Relaxed structures from a DFT study of the reaction HI* → H* + I* on Al/Ni-terminated NiAl(110) precovered with 10.7 O per nm²

They can include metastable forms and reference structures, such as a clean host or a free molecule. Learned potentials proposed many of the starting structures, and made any amorphous part.

A slab (Al32Ni32O10), relaxed in rev-vdW-DF2 with the first 32 atoms held:
74
Lattice="9.9787 0 0 -3.3262 9.408 0 0 0 22.5" pbc="T T F"
Ni 0 0 6
Al 2.495 0 6
Ni 4.989 0 6
Al 7.484 0 6
Al -0.832 2.352 6
Ni 1.663 2.352 6
Al 4.158 2.352 6
Ni 6.652 2.352 6
Ni -1.663 4.704 6
Al 0.832 4.704 6
Ni 3.326 4.704 6
Al 5.821 4.704 6
Al -2.495 7.056 6
Ni 0 7.056 6
Al 2.495 7.056 6
Ni 4.989 7.056 6
Al 0.832 1.176 8.037
Ni 3.326 1.176 8.037
Al 5.821 1.176 8.037
Ni 8.316 1.176 8.037
Ni 0 3.528 8.037
Al 2.495 3.528 8.037
Ni 4.989 3.528 8.037
Al 7.484 3.528 8.037
Al -0.832 5.88 8.037
Ni 1.663 5.88 8.037
Al 4.158 5.88 8.037
Ni 6.653 5.88 8.037
Ni -1.663 8.232 8.037
Al 0.832 8.232 8.037
Ni 3.326 8.232 8.037
Al 5.821 8.232 8.037
Al 7.522 0.053 9.932
Al 0.798 4.657 9.93
Al 4.178 2.334 10.05
Al -0.83 2.354 9.984
Al 5.798 4.72 10.048
Al 7.461 7.069 10.05
Al -0.808 9.391 10.048
Ni 1.717 2.315 10.094
Ni 6.631 2.407 10.117
Ni 3.344 4.694 10.123
Ni 8.263 4.743 10.095
Ni 4.97 7.034 10.13
Ni -0.015 7.069 10.123
Al 2.493 7.054 10.096
Ni -3.267 9.406 10.117
Ni 1.65 9.383 10.129
Ni 8.363 1.243 11.837
Ni -0.023 3.495 11.849
Ni 1.433 5.554 11.847
Ni 3.519 8.505 11.809
Ni 3.432 1.095 11.914
Ni 4.993 3.517 11.91
Ni 6.541 5.952 11.914
Ni -1.673 8.232 11.909
Al 0.778 1.196 12.45
Al 7.521 3.484 12.45
Al 2.416 3.502 12.497
Al -0.828 5.796 12.5
Al 3.941 6.013 12.648
Al 1.03 8.072 12.65
O 2.466 7.014 12.923
Al 6.1 1.03 13.232
O 2.193 1.925 13.227
O 3.758 4.368 13.235
O 7.737 5.061 13.227
O -0.461 7.352 13.235
Al 5.591 8.446 13.232
O 4.575 0.243 13.392
O 6.189 2.743 13.357
O 5.357 6.745 13.391
O -2.803 9.101 13.357
O 7.566 0.115 13.611
